Relaxed structures from a DFT study of these cases:
- an O vacancy with added H near the interface of amorphous HfO2 on amorphous In2O3
- an O vacancy near the interface of amorphous HfO2 on amorphous In2O3

They can include metastable forms and reference structures, such as a clean host or a free molecule. Learned potentials proposed many of the starting structures, and made any amorphous part.

A periodic cell (HHf40In52O157, charge +3), relaxed in r2SCAN:
250
Lattice="11 0 0 0 11 0 0 0 26.2338" pbc="T T T"
O 10.862 9.524 -0.001
O 9.507 7.177 0.241
Hf 7.693 8.197 0.194
O 5.843 9.504 0.241
Hf 5.617 5.472 0.311
O 10.963 4.597 0.416
In 1.809 5.692 0.519
O 3.915 6.441 0.506
In 9.807 0.263 0.635
O 1.054 0.84 0.576
O 7.702 0.927 0.745
O 2.693 3.69 0.991
O 2.793 9.665 1.151
In 5.705 0.359 1.396
In 0.734 2.921 1.418
In 4.341 8.286 1.374
O 3.754 1.282 1.595
O 6.5 7.218 1.629
O 8.662 9.384 1.636
O 9.883 2.002 1.922
In 10.717 8.322 1.866
In 7.894 2.866 2.034
O 5.585 4.598 2.088
O 1.478 7.191 2.057
In 2.115 0.149 2.477
O 6.084 2.009 2.677
In 4.196 3.062 2.688
O 0.951 4.686 2.913
O 0.202 10.148 3.049
O 8.179 4.674 3.169
O 5.598 10.145 3.21
O 1.32 1.925 3.308
In 7.474 9.182 3.287
O 4.294 7.416 3.365
In 6.311 6.011 3.452
In 10.12 5.346 3.585
In 2.366 6.385 3.725
O 9.963 7.452 3.686
In 10.261 1.437 3.958
O 8.229 1.962 4.099
O 3.498 4.479 4.146
O 7.073 7.612 4.489
O 2.674 10.52 4.504
In 6.331 0.908 4.602
In 1.594 3.552 4.642
O 4.33 1.956 4.658
In 4.242 8.997 4.809
O 10.411 3.423 4.91
O 7.907 10.39 4.924
In 0.78 9.528 4.994
O 2.245 7.999 5.205
In 8.126 3.69 5.305
O 6.323 5.018 5.389
O 1.286 5.558 5.509
In 8.879 7.541 5.571
O 10.733 0.43 5.707
O 9.182 5.519 5.67
In 4.777 3.638 5.832
In 3.223 0.808 6.133
O 5.101 10.615 6.13
O 6.686 2.389 6.262
O 1.872 2.524 6.449
O 10.354 8.822 6.451
O 4.589 7.853 6.621
In 9.009 10.526 6.642
In 10.766 4.768 6.81
In 2.62 6.662 6.886
O 4.115 5.125 7.192
In 5.958 6.274 7.161
O 7.547 7.852 7.171
O 4.227 2.237 7.516
In 0.357 1.544 7.55
O 1.912 10.835 7.613
O 9.831 3.061 7.683
In 5.721 9.314 7.81
In 6.06 1.369 7.991
O 1.485 4.929 8.084
O 7.44 10.737 8.064
O 10.162 0.027 8.399
O 1.633 7.619 8.444
In 2.923 3.546 8.485
O 9.834 5.914 8.472
In 0.468 9.31 8.498
O 7.209 5.098 8.586
In 8.212 7.154 9.035
O 5.89 7.629 9.08
O 4.768 10.843 9.063
O 1.53 2.061 9.384
In 9.059 3.948 9.409
In 0.641 6.104 9.537
In 2.757 0.283 9.588
O 9.681 8.687 9.603
O 6.49 2.178 9.858
In 8.7 10.788 9.947
O 4.064 4.293 10.01
In 6.093 4.256 10.151
O 1.471 9.846 10.384
O 9.397 1.778 10.643
O 10.739 4.482 10.566
O 6.816 9.979 10.838
In 5.564 0.684 11.057
In 0.39 2.558 11.149
In 5.788 7.825 11.102
O 7.951 4.165 11.247
O 7.967 7.221 11.158
O 3.575 0.996 11.414
O 0.704 6.962 11.425
O 5.813 5.721 11.684
In 9.834 8.115 11.664
O 1.99 4.004 11.901
In 3.75 5.157 11.901
O 3.732 7.322 11.852
In 2.042 8.567 11.883
O 9.221 10.174 11.97
In 8.304 2.451 12.402
In 0.291 5.22 12.712
O 6.753 0.99 12.81
In 7.711 5.706 12.754
O 0.911 1.367 12.893
In 2.961 2.278 13.003
O 10.24 3.473 13.002
In 7.369 10.004 12.994
O 4.671 3.45 13.078
O 5.914 8.575 13.055
O 0.22 8.905 13.229
O 9.57 6.658 13.277
In 10.416 10.844 13.522
O 3.099 9.097 13.614
O 9.153 1.482 14.124
O 7.357 3.717 14.092
O 3.916 5.725 14.065
Hf 4.43 7.699 14.168
O 1.603 3.781 14.417
O 6.543 6.197 14.466
O 0.857 6.297 14.523
O 3.583 1.025 14.607
Hf 0.139 2.547 14.699
O 8.778 9.435 14.714
Hf 5.399 4.254 14.75
Hf 10.561 7.756 14.899
In 2.229 10.419 14.9
O 0.459 0.463 15.29
Hf 2.425 5.392 15.522
Hf 8.092 2.506 15.639
O 9.731 3.758 15.718
O 5.716 8.346 15.676
O 1.069 8.779 15.749
O 3.648 3.787 15.984
O 3.274 7.245 16.01
O 6.014 2.569 16.071
O 9.188 6.634 16.161
H 5.204 8.988 16.215
Hf 4.716 0.832 16.261
Hf 7.076 6.917 16.361
O 3.745 9.947 16.388
O 9.108 1.041 16.616
O 5.704 5.394 16.648
Hf 8.359 10.172 16.606
O 0.861 2.442 16.702
O 6.357 10.862 17.009
Hf 9.389 4.911 17.343
Hf 2.392 8.565 17.32
O 10.151 9.699 17.294
O 1.77 5.108 17.386
O 8.031 3.415 17.521
O 7.535 8.531 17.491
Hf 0.078 0.756 17.551
O 3.539 1.303 17.683
Hf 2.517 3.157 17.717
O 1.523 10.378 17.995
Hf 6.229 4.137 18.056
O 0.792 7.479 18.137
O 7.621 5.816 18.185
O 4.42 3.49 18.564
O 10.614 4.567 18.8
O 8.32 10.526 18.83
O 1.435 1.678 19.045
Hf 10.302 8.65 19.042
Hf 6.471 9.842 18.971
O 10.012 1.647 19.079
O 3.261 9.052 19.194
Hf 2.88 0.174 19.424
Hf 1.271 5.87 19.399
O 5.859 8.008 19.427
O 3.225 6.261 19.604
O 2.112 3.925 19.652
O 4.975 10.994 19.694
O 9.058 7.359 19.838
O 6.138 4.62 20.059
Hf 0.186 3.002 20.169
Hf 7.16 6.558 20.221
Hf 8.846 0.694 20.443
O 10.533 10.071 20.363
Hf 4.088 3.761 20.536
O 7.169 1.922 20.587
O 0.502 7.586 20.605
Hf 4.04 7.71 20.556
O 3.628 1.787 20.814
O 7.06 10.314 21.022
O 0.296 5.02 21.18
O 1.984 10.774 21.237
O 8.441 5.239 21.252
O 9.535 2.591 21.368
Hf 5.579 0.878 21.484
O 5.51 6.721 21.514
Hf 7.463 3.59 21.844
Hf 9.893 6.62 21.866
Hf 0.884 9.194 21.85
O 1.063 2.549 21.993
O 3.177 4.793 21.99
O 7.818 7.67 21.982
O 5.364 2.954 22.118
O 2.777 8.108 22.067
O 9.223 0.223 22.381
O 10.016 8.61 22.661
O 4.263 10.982 22.696
Hf 2.463 1.14 22.825
Hf 7.995 9.643 22.874
Hf 1.301 4.509 23.029
O 6.465 4.848 23.2
O 0.642 6.542 23.195
Hf 10.2 1.849 23.298
Hf 6.509 6.862 23.39
O 6.767 0.379 23.54
O 8.175 2.845 23.531
Hf 4.439 4.454 23.615
O 6.134 8.883 23.617
O 0.768 0.618 23.728
O 2.981 2.879 23.817
O 9.195 6.332 23.87
O 1.184 9.083 23.876
O 10.73 3.726 24.001
O 4.572 6.482 23.959
Hf 2.642 7.357 24.042
O 2.488 5.277 24.517
Hf 5.019 10.36 24.518
Hf 10.464 7.929 24.696
O 3.104 0.463 24.84
O 8.553 9.057 24.778
O 9.349 1.197 25.043
O 3.545 8.946 24.952
Hf 7.406 1.819 25.107
In 9.376 4.815 25.346
O 6.905 6.59 25.411
O 4.978 3.896 25.488
O 5.456 1.162 25.596
O 1.273 7.402 25.617
Hf 1.798 10.111 25.623
In 3.528 2.269 25.875
O 7.789 3.68 26.212

A periodic cell (HHf40In52O157, charge +3), relaxed in HSE06:
250
Lattice="11 0 0 0 11 0 0 0 26.2338" pbc="T T T"
O 10.858 9.523 0.016
Hf 7.694 8.179 0.224
Hf 5.577 5.513 0.317
O 9.5 7.199 0.284
O 5.804 9.502 0.273
O 10.964 4.56 0.405
In 1.786 5.668 0.528
O 3.873 6.464 0.502
In 9.803 0.256 0.648
O 1.036 0.85 0.587
O 7.704 0.906 0.752
O 2.681 3.68 0.991
O 2.759 9.686 1.147
In 5.7 0.37 1.406
In 0.727 2.908 1.43
In 4.286 8.303 1.364
O 3.752 1.295 1.61
O 6.473 7.181 1.603
O 8.641 9.38 1.668
O 9.88 1.977 1.948
In 10.723 8.311 1.879
In 7.907 2.858 2.033
O 5.56 4.626 2.092
O 1.471 7.16 2.059
In 2.099 0.157 2.479
O 6.09 2.03 2.665
In 4.203 3.078 2.686
O 0.928 4.667 2.913
O 0.226 10.108 3.052
O 8.187 4.675 3.163
O 5.613 10.205 3.24
O 1.301 1.922 3.319
In 7.472 9.253 3.323
In 6.352 6.022 3.429
O 4.271 7.486 3.356
In 10.123 5.34 3.594
In 2.367 6.403 3.731
O 10.003 7.426 3.701
In 10.25 1.483 3.995
O 8.221 2.001 4.111
O 3.478 4.494 4.135
O 7.131 7.621 4.439
O 2.663 10.54 4.52
In 6.319 0.952 4.606
In 1.594 3.561 4.634
O 4.335 1.999 4.661
In 4.22 9.03 4.818
O 10.413 3.441 4.93
In 0.778 9.539 4.996
O 7.888 10.446 4.95
O 2.239 8.007 5.212
In 8.095 3.727 5.289
O 6.308 5.054 5.372
O 1.292 5.56 5.511
In 8.899 7.53 5.562
O 10.717 0.439 5.709
O 9.182 5.512 5.685
In 4.765 3.679 5.828
In 3.219 0.84 6.131
O 5.081 10.652 6.137
O 6.671 2.431 6.26
O 1.855 2.521 6.432
O 10.341 8.84 6.431
O 4.601 7.897 6.619
In 9.009 10.529 6.649
In 10.774 4.758 6.81
In 2.613 6.674 6.879
O 4.12 5.173 7.177
In 5.957 6.313 7.152
O 7.56 7.839 7.154
O 4.22 2.282 7.505
In 0.366 1.543 7.562
O 1.913 10.859 7.628
O 9.872 3.072 7.727
In 5.712 9.353 7.812
In 6.049 1.393 7.972
O 1.492 4.932 8.085
O 7.436 10.763 8.053
O 10.164 0.025 8.401
O 1.6 7.618 8.415
In 2.923 3.559 8.504
O 9.833 5.914 8.48
In 0.479 9.326 8.511
O 7.202 5.136 8.586
In 8.217 7.173 9.021
O 4.769 10.879 9.049
O 5.904 7.683 9.078
O 1.545 2.066 9.395
In 9.074 3.987 9.411
In 0.638 6.108 9.525
In 2.768 0.294 9.598
O 9.691 8.691 9.603
O 6.471 2.205 9.83
In 8.706 10.795 9.95
O 4.075 4.324 10
In 6.101 4.272 10.132
O 1.523 9.824 10.372
O 10.757 4.483 10.563
O 9.41 1.762 10.666
O 6.832 10.019 10.821
In 5.583 0.713 11.041
O 7.969 7.222 11.14
In 5.792 7.81 11.095
In 0.392 2.562 11.15
O 7.958 4.163 11.234
O 3.602 1.011 11.406
O 0.699 6.963 11.408
O 5.822 5.718 11.673
In 9.831 8.111 11.656
O 2 4.006 11.906
In 3.763 5.144 11.903
O 3.734 7.307 11.855
In 2.044 8.547 11.879
O 9.222 10.157 11.974
In 8.323 2.459 12.398
In 0.305 5.217 12.698
In 7.714 5.706 12.739
O 6.777 0.998 12.786
O 0.911 1.369 12.881
In 2.966 2.267 13
O 10.255 3.482 12.998
O 5.907 8.593 13.026
In 7.365 10.013 12.97
O 4.661 3.45 13.076
O 0.215 8.903 13.218
O 9.569 6.654 13.254
In 10.409 10.839 13.52
O 3.087 9.091 13.601
O 9.169 1.49 14.114
O 7.364 3.717 14.082
O 3.925 5.721 14.065
Hf 4.429 7.697 14.149
O 1.613 3.773 14.42
O 6.552 6.197 14.448
O 0.86 6.287 14.501
O 3.571 1.015 14.603
Hf 0.148 2.54 14.691
Hf 5.406 4.249 14.743
O 8.768 9.448 14.716
Hf 10.564 7.743 14.873
In 2.227 10.405 14.893
O 0.465 0.449 15.27
Hf 2.429 5.384 15.514
Hf 8.097 2.503 15.624
O 9.737 3.746 15.72
O 5.713 8.335 15.655
O 1.054 8.769 15.746
O 6.018 2.549 16.041
O 3.659 3.792 15.985
O 3.264 7.247 15.991
O 9.189 6.624 16.153
H 5.214 8.98 16.194
Hf 4.711 0.822 16.253
Hf 7.082 6.914 16.348
O 3.735 9.941 16.372
O 9.109 1.037 16.603
O 5.725 5.384 16.628
Hf 8.359 10.171 16.616
O 0.873 2.423 16.692
O 6.346 10.847 17
Hf 9.388 4.9 17.338
Hf 2.386 8.563 17.31
O 10.143 9.706 17.326
O 1.777 5.097 17.38
Hf 0.081 0.747 17.548
O 8.02 3.415 17.502
O 7.519 8.527 17.483
O 3.55 1.295 17.685
Hf 2.524 3.147 17.71
O 1.526 10.372 17.997
Hf 6.232 4.143 18.055
O 0.797 7.471 18.145
O 7.622 5.812 18.181
O 4.428 3.485 18.564
O 10.617 4.553 18.79
O 8.293 10.54 18.827
O 1.441 1.673 19.036
Hf 6.461 9.834 18.971
O 10.022 1.625 19.084
Hf 10.308 8.63 19.057
O 3.271 9.046 19.178
Hf 2.88 0.166 19.426
Hf 1.273 5.854 19.394
O 5.862 8.002 19.443
O 2.118 3.914 19.644
O 3.216 6.265 19.609
O 4.975 10.98 19.712
O 9.047 7.357 19.853
O 6.141 4.615 20.057
Hf 0.191 2.988 20.167
Hf 7.16 6.551 20.238
O 10.526 10.051 20.375
Hf 8.848 0.677 20.45
Hf 4.093 3.742 20.536
O 7.175 1.91 20.612
O 0.49 7.574 20.61
Hf 4.033 7.711 20.557
O 3.633 1.772 20.821
O 7.065 10.303 21.029
O 0.298 4.998 21.17
O 1.985 10.755 21.24
O 8.441 5.225 21.262
O 9.55 2.557 21.372
Hf 5.59 0.861 21.496
O 5.499 6.72 21.517
Hf 7.458 3.583 21.861
Hf 9.897 6.604 21.881
Hf 0.878 9.178 21.865
O 1.072 2.531 21.989
O 3.184 4.77 21.986
O 7.814 7.64 22.015
O 5.367 2.945 22.116
O 2.769 8.109 22.071
O 9.223 0.198 22.388
O 10.01 8.583 22.676
O 4.266 10.987 22.712
Hf 2.476 1.137 22.82
Hf 7.988 9.626 22.888
Hf 1.31 4.494 23.016
O 6.454 4.848 23.197
O 0.671 6.529 23.163
Hf 10.207 1.819 23.298
Hf 6.467 6.865 23.399
O 8.184 2.831 23.54
O 6.765 0.364 23.551
Hf 4.43 4.443 23.622
O 6.118 8.885 23.619
O 0.787 0.597 23.73
O 2.991 2.869 23.82
O 9.253 6.293 23.907
O 1.16 9.061 23.896
O 10.747 3.691 23.989
O 4.549 6.474 23.969
Hf 2.613 7.344 24.052
O 2.486 5.259 24.505
Hf 5.007 10.355 24.535
Hf 10.449 7.914 24.719
O 8.534 9.027 24.789
O 3.11 0.479 24.854
O 9.358 1.167 25.045
O 3.511 8.957 24.953
Hf 7.419 1.793 25.116
In 9.398 4.741 25.321
O 6.89 6.591 25.406
O 4.977 3.908 25.499
O 5.462 1.158 25.608
O 1.239 7.347 25.615
Hf 1.778 10.143 25.61
In 3.543 2.277 25.884
O 7.836 3.629 26.214

A periodic cell (HHf40In52O157, charge +3), relaxed in HSE06:
250
Lattice="11 0 0 0 11 0 0 0 26.2338" pbc="T T T"
O 10.865 9.521 0.015
Hf 7.7 8.174 0.234
Hf 5.577 5.516 0.331
O 9.507 7.209 0.298
O 5.8 9.497 0.275
O 10.972 4.557 0.401
In 1.79 5.67 0.536
O 3.876 6.467 0.51
O 1.037 0.854 0.583
In 9.809 0.251 0.661
O 7.707 0.901 0.758
O 2.686 3.682 0.995
O 2.762 9.694 1.136
In 5.701 0.368 1.41
In 0.73 2.909 1.432
In 4.28 8.306 1.378
O 3.756 1.298 1.611
O 6.476 7.176 1.608
O 8.637 9.385 1.676
In 10.725 8.312 1.887
O 9.878 1.98 1.952
In 7.904 2.86 2.047
O 5.563 4.625 2.102
O 1.482 7.171 2.057
In 2.097 0.159 2.476
O 6.09 2.026 2.671
In 4.203 3.079 2.696
O 0.928 4.68 2.912
O 0.224 10.113 3.047
O 8.185 4.678 3.169
O 5.605 10.208 3.242
O 1.304 1.93 3.316
In 7.466 9.262 3.332
In 6.361 6.018 3.441
O 4.266 7.497 3.367
In 10.119 5.342 3.602
In 2.363 6.415 3.739
O 10.01 7.429 3.711
In 10.249 1.499 3.998
O 8.216 2.012 4.126
O 3.48 4.502 4.141
O 7.137 7.622 4.437
O 2.655 10.555 4.52
In 6.308 0.961 4.622
In 1.595 3.572 4.634
O 4.335 2.01 4.673
In 4.208 9.04 4.831
O 10.416 3.453 4.926
In 0.768 9.556 5.001
O 7.864 10.456 4.964
O 2.229 8.023 5.216
In 8.095 3.727 5.318
O 6.307 5.056 5.391
O 1.294 5.572 5.514
In 8.897 7.534 5.574
O 10.7 0.449 5.706
O 9.18 5.516 5.688
In 4.756 3.691 5.847
In 3.207 0.852 6.139
O 5.063 10.654 6.149
O 6.667 2.428 6.286
O 1.843 2.531 6.427
O 10.326 8.862 6.433
O 4.581 7.902 6.637
In 8.983 10.545 6.659
In 10.776 4.779 6.811
In 2.608 6.695 6.892
O 7.553 7.841 7.148
O 4.115 5.184 7.2
In 5.95 6.324 7.176
O 4.205 2.298 7.519
In 0.346 1.566 7.555
O 1.891 10.882 7.623
O 9.845 3.101 7.713
In 5.68 9.359 7.839
In 6.03 1.41 8.007
O 1.491 4.948 8.087
O 7.409 10.764 8.091
O 10.132 0.056 8.392
O 1.553 7.642 8.397
In 2.925 3.584 8.537
O 9.808 5.955 8.48
In 0.44 9.353 8.498
O 7.182 5.13 8.617
In 8.174 7.208 9.048
O 5.941 7.69 9.094
O 4.735 10.893 9.061
O 1.516 2.095 9.392
In 9.039 4.042 9.385
In 0.624 6.121 9.517
In 2.732 0.323 9.598
O 9.637 8.736 9.604
O 6.459 2.193 9.878
In 8.667 10.786 9.956
O 4.073 4.283 10.059
In 6.085 4.279 10.184
O 1.448 9.882 10.357
O 10.734 4.478 10.536
O 9.38 1.725 10.687
O 6.721 9.958 10.88
In 5.537 0.701 11.066
In 0.349 2.562 11.144
In 5.711 7.843 11.139
O 7.954 4.177 11.242
O 7.941 7.255 11.182
O 3.563 1.062 11.405
O 0.634 6.984 11.384
O 3.637 7.315 11.375
O 5.817 5.753 11.721
In 9.805 8.13 11.659
In 2.038 8.531 11.774
O 1.987 4.092 11.898
In 3.743 5.266 11.911
O 9.139 10.148 11.983
In 8.28 2.445 12.379
In 0.283 5.23 12.669
In 7.714 5.729 12.747
O 6.734 0.97 12.813
O 0.897 1.366 12.866
In 2.949 2.357 12.98
O 10.262 3.478 12.982
In 7.3 9.97 12.998
O 4.611 3.578 13.119
O 5.813 8.568 13.17
O 0.194 8.925 13.202
O 9.582 6.645 13.259
O 3.023 9.029 13.526
In 10.36 10.841 13.494
O 7.347 3.676 14.048
O 9.154 1.485 14.081
O 3.997 5.948 14.111
O 1.653 3.745 14.413
O 3.527 1.03 14.54
O 0.902 6.287 14.463
Hf 4.377 7.937 14.521
O 6.742 6.132 14.576
Hf 0.158 2.533 14.664
O 8.777 9.419 14.743
Hf 5.448 4.319 14.756
Hf 10.579 7.721 14.849
In 2.154 10.417 14.756
O 0.433 0.448 15.247
Hf 2.451 5.383 15.494
Hf 8.092 2.481 15.585
O 9.747 3.719 15.689
O 1.045 8.763 15.727
O 5.865 8.303 15.892
O 6.017 2.47 15.992
O 3.708 3.839 15.976
Hf 4.711 0.774 16.135
O 3.741 9.804 16.057
O 9.304 6.583 16.215
O 3.259 7.183 16.175
H 5.851 9.181 16.337
Hf 7.203 6.86 16.444
O 9.128 1.039 16.576
Hf 8.414 10.171 16.637
O 0.909 2.42 16.667
O 5.772 5.364 16.693
O 6.292 10.655 16.909
Hf 9.443 4.828 17.336
Hf 2.364 8.6 17.307
O 1.762 5.057 17.35
O 10.197 9.773 17.388
Hf 0.118 0.757 17.537
O 8.027 3.373 17.474
O 3.591 1.233 17.594
O 7.765 8.492 17.603
Hf 2.566 3.138 17.683
O 1.612 10.428 17.938
Hf 6.266 4.101 18.088
O 0.817 7.476 18.14
O 7.699 5.746 18.234
O 4.465 3.406 18.571
O 10.651 4.518 18.805
O 8.214 10.706 18.775
O 1.502 1.684 19.016
Hf 10.277 8.564 19.036
Hf 6.481 9.82 18.996
O 10.077 1.617 19.089
O 3.325 9.072 19.138
Hf 2.923 0.179 19.424
Hf 1.299 5.839 19.38
O 5.9 7.966 19.416
O 2.162 3.912 19.627
O 3.229 6.272 19.597
O 5.016 10.99 19.715
O 9.063 7.303 19.918
O 6.139 4.598 20.08
Hf 0.237 2.974 20.175
Hf 7.171 6.525 20.268
O 10.487 10.004 20.337
Hf 8.876 0.683 20.442
Hf 4.114 3.713 20.542
Hf 4.048 7.715 20.536
O 7.195 1.902 20.639
O 0.498 7.554 20.591
O 3.651 1.75 20.837
O 7.097 10.264 21.023
O 0.33 4.978 21.166
O 1.971 10.747 21.211
O 8.457 5.193 21.286
O 9.584 2.534 21.375
Hf 5.626 0.841 21.531
O 5.497 6.735 21.519
Hf 0.876 9.161 21.842
Hf 7.467 3.567 21.888
Hf 9.916 6.575 21.885
O 1.106 2.515 21.99
O 3.205 4.751 21.983
O 7.817 7.613 22.04
O 2.774 8.109 22.044
O 5.381 2.92 22.142
O 9.246 0.177 22.386
O 10.017 8.56 22.67
O 4.264 10.953 22.705
Hf 2.495 1.119 22.819
Hf 8.01 9.606 22.884
Hf 1.333 4.476 23.017
O 0.701 6.516 23.145
O 6.454 4.848 23.197
Hf 10.223 1.796 23.305
Hf 6.454 6.867 23.414
O 6.762 0.371 23.516
O 8.212 2.833 23.56
Hf 4.437 4.433 23.632
O 6.131 8.888 23.625
O 0.806 0.584 23.74
O 3.001 2.856 23.822
O 9.289 6.276 23.923
O 1.161 9.052 23.88
O 10.772 3.668 23.988
O 4.543 6.471 23.969
Hf 2.608 7.337 24.036
O 2.498 5.25 24.505
Hf 5.008 10.343 24.541
Hf 10.453 7.907 24.725
O 8.54 9.017 24.79
O 3.124 0.477 24.855
O 3.507 8.954 24.938
O 9.361 1.141 25.045
Hf 7.429 1.785 25.127
In 9.41 4.709 25.311
O 6.893 6.586 25.412
O 4.986 3.906 25.509
O 5.475 1.147 25.603
O 1.244 7.338 25.606
Hf 1.778 10.143 25.596
In 3.549 2.275 25.89
O 7.849 3.61 26.217

A periodic cell (Hf40In52O158), relaxed in r2SCAN:
250
Lattice="11 0 0 0 11 0 0 0 26.2338" pbc="T T T"
O 7.819 3.695 0.004
O 10.898 9.48 0.012
O 9.555 7.101 0.245
Hf 7.723 8.168 0.203
O 5.924 9.467 0.197
O 0.063 4.568 0.345
Hf 5.653 5.421 0.316
In 1.884 5.689 0.528
In 9.88 0.248 0.645
O 1.111 0.776 0.566
O 3.982 6.428 0.573
O 7.761 0.894 0.785
O 2.732 3.644 0.988
O 2.89 9.585 1.219
In 5.727 0.304 1.378
In 0.766 2.918 1.43
In 4.497 8.262 1.507
O 3.769 1.227 1.59
O 8.695 9.329 1.648
O 6.536 7.174 1.656
O 9.914 2.003 1.917
In 10.722 8.276 1.894
In 7.899 2.861 2.063
O 5.647 4.514 2.085
O 1.479 7.146 2.081
In 2.147 0.11 2.497
O 6.105 1.912 2.688
In 4.218 3.009 2.68
O 0.952 4.643 2.907
O 5.509 9.91 3.043
O 0.22 10.124 3.025
O 8.196 4.665 3.183
O 1.341 1.894 3.304
In 7.468 9.137 3.286
O 4.331 7.288 3.446
In 6.317 5.955 3.482
In 10.134 5.323 3.616
In 2.381 6.344 3.743
O 9.986 7.431 3.719
In 10.27 1.434 3.954
O 8.242 1.979 4.119
O 3.513 4.426 4.134
O 7.087 7.574 4.501
O 2.675 10.49 4.507
In 1.613 3.52 4.643
In 6.347 0.921 4.65
O 4.35 1.923 4.662
In 4.233 8.946 4.824
O 10.436 3.406 4.917
O 7.859 10.395 4.893
In 0.768 9.508 4.993
O 2.233 7.978 5.203
In 8.151 3.662 5.385
O 6.334 4.981 5.418
O 1.302 5.529 5.507
In 8.875 7.517 5.601
O 10.705 0.404 5.69
O 9.194 5.5 5.683
In 4.773 3.615 5.845
In 3.229 0.775 6.139
O 5.101 10.571 6.097
O 6.692 2.364 6.305
O 1.876 2.502 6.45
O 10.339 8.815 6.466
In 8.969 10.508 6.637
O 4.561 7.829 6.654
In 10.78 4.759 6.818
In 2.612 6.658 6.904
O 4.095 5.099 7.194
In 5.937 6.255 7.181
O 7.518 7.851 7.18
In 0.327 1.54 7.526
O 4.221 2.216 7.533
O 9.778 3.062 7.646
O 1.89 10.826 7.594
In 5.691 9.296 7.832
In 6.057 1.371 8.052
O 1.474 4.927 8.096
O 7.414 10.715 8.1
O 10.131 0.035 8.388
In 2.914 3.538 8.493
O 9.815 5.93 8.463
O 1.629 7.625 8.466
In 0.436 9.309 8.476
O 7.192 5.082 8.602
In 8.182 7.16 9.047
O 5.875 7.611 9.116
O 4.741 10.832 9.075
O 1.484 2.074 9.372
In 9.021 3.962 9.386
In 0.616 6.108 9.538
In 2.722 0.297 9.559
O 9.647 8.701 9.611
O 6.445 2.172 9.933
In 8.669 10.776 9.948
O 4.042 4.343 10.009
In 6.07 4.266 10.18
O 1.405 9.889 10.362
O 10.7 4.481 10.555
O 9.348 1.76 10.658
O 6.709 9.929 10.928
In 5.498 0.667 11.098
In 0.328 2.546 11.134
O 7.951 7.23 11.177
In 5.79 7.862 11.152
O 7.932 4.173 11.258
O 3.51 1.042 11.382
O 0.685 6.97 11.423
O 5.797 5.751 11.712
In 9.814 8.131 11.668
In 1.998 8.602 11.828
O 1.96 4.045 11.868
In 3.732 5.2 11.898
O 3.71 7.373 11.899
O 9.146 10.172 11.986
In 8.238 2.438 12.398
In 0.257 5.223 12.697
In 7.722 5.709 12.749
O 6.681 0.985 12.86
O 0.855 1.375 12.904
In 2.906 2.348 12.938
O 10.198 3.477 12.995
O 4.647 3.483 13.065
In 7.322 10.018 13.061
O 5.944 8.518 13.215
O 0.218 8.944 13.214
O 9.566 6.67 13.273
O 3.051 9.217 13.535
In 10.364 10.861 13.511
O 9.103 1.485 14.133
O 7.325 3.666 14.067
O 3.935 5.755 14.058
Hf 4.293 7.778 14.141
O 1.554 3.802 14.386
O 3.506 1.073 14.487
O 6.662 6.119 14.523
O 0.853 6.313 14.487
Hf 0.086 2.569 14.702
Hf 5.411 4.287 14.732
O 8.867 9.459 14.739
In 2.115 10.468 14.827
Hf 10.551 7.766 14.896
O 0.399 0.5 15.317
Hf 2.406 5.393 15.475
Hf 8.057 2.524 15.651
O 9.686 3.802 15.697
O 5.61 8.351 15.715
O 1.001 8.81 15.794
O 3.616 3.778 15.938
O 3.156 7.293 15.852
Hf 4.656 0.92 16.085
O 5.985 2.635 16.08
O 9.233 6.667 16.191
O 3.61 10.088 16.286
Hf 6.995 6.945 16.376
O 9.154 1.133 16.637
O 5.642 5.388 16.643
Hf 8.401 10.264 16.588
O 6.363 10.886 16.562
O 0.838 2.515 16.696
O 5.234 8.18 17.125
Hf 9.379 4.958 17.332
Hf 2.542 8.628 17.265
O 1.83 5.18 17.378
O 7.686 8.578 17.393
O 8.019 3.456 17.521
O 10.122 9.87 17.501
Hf 0.095 0.797 17.58
O 3.502 1.368 17.564
Hf 2.512 3.203 17.69
Hf 6.215 4.164 18.048
O 1.533 10.361 18.055
O 7.603 5.861 18.174
O 0.955 7.541 18.198
Hf 6.143 9.71 18.455
O 4.408 3.515 18.555
O 10.637 4.621 18.778
O 7.873 10.673 18.778
O 1.428 1.716 19.029
O 9.989 1.637 19.092
Hf 10.448 8.649 19.09
O 3.49 9.077 19.107
Hf 2.914 0.234 19.32
O 5.021 0.131 19.438
Hf 1.322 5.916 19.426
O 2.096 3.969 19.635
O 5.989 8.118 19.605
O 3.302 6.24 19.715
O 9.17 7.335 19.812
O 6.125 4.707 20.02
Hf 0.157 3.04 20.152
Hf 7.22 6.597 20.216
Hf 8.718 0.666 20.384
O 10.462 10.124 20.39
O 7.155 2.057 20.484
Hf 4.074 3.921 20.508
Hf 4.113 7.757 20.616
O 3.588 1.861 20.732
O 0.582 7.69 20.691
O 2.192 10.711 21.133
Hf 5.55 0.983 21.194
O 0.304 5.077 21.177
O 8.457 5.263 21.272
O 6.987 10.519 21.258
O 9.519 2.626 21.351
O 5.537 6.679 21.539
Hf 7.466 3.62 21.85
Hf 9.93 6.673 21.875
O 1.086 2.615 21.959
O 5.332 3.052 22.018
O 3.141 4.824 22.032
O 7.865 7.679 21.964
Hf 0.875 9.396 21.956
O 2.847 8.169 22.106
O 9.154 0.262 22.342
O 4.479 0.216 22.709
Hf 2.536 1.165 22.702
O 10.041 8.647 22.71
Hf 7.999 9.667 22.901
Hf 1.284 4.517 23.053
O 0.721 0.404 23.163
Hf 10.195 1.816 23.216
O 6.5 4.819 23.254
O 0.636 6.528 23.263
Hf 6.574 6.843 23.394
O 8.095 2.691 23.476
O 6.093 8.833 23.539
Hf 4.452 4.44 23.62
O 2.966 2.854 23.816
O 9.186 6.324 23.856
O 1.228 9.047 23.928
O 7.015 0.114 24.032
O 10.678 3.708 23.952
O 4.613 6.45 23.976
Hf 2.695 7.344 24.038
O 2.503 5.267 24.538
Hf 5.078 10.335 24.501
O 2.998 0.388 24.748
Hf 10.499 7.903 24.714
O 8.587 8.953 24.795
O 3.622 8.907 24.959
O 9.49 1.242 25.055
Hf 7.464 1.746 25.16
In 9.405 4.834 25.38
O 6.925 6.566 25.425
O 4.962 3.88 25.486
O 5.421 1.174 25.611
O 1.371 7.44 25.658
Hf 1.894 9.958 25.728
In 3.504 2.192 25.853
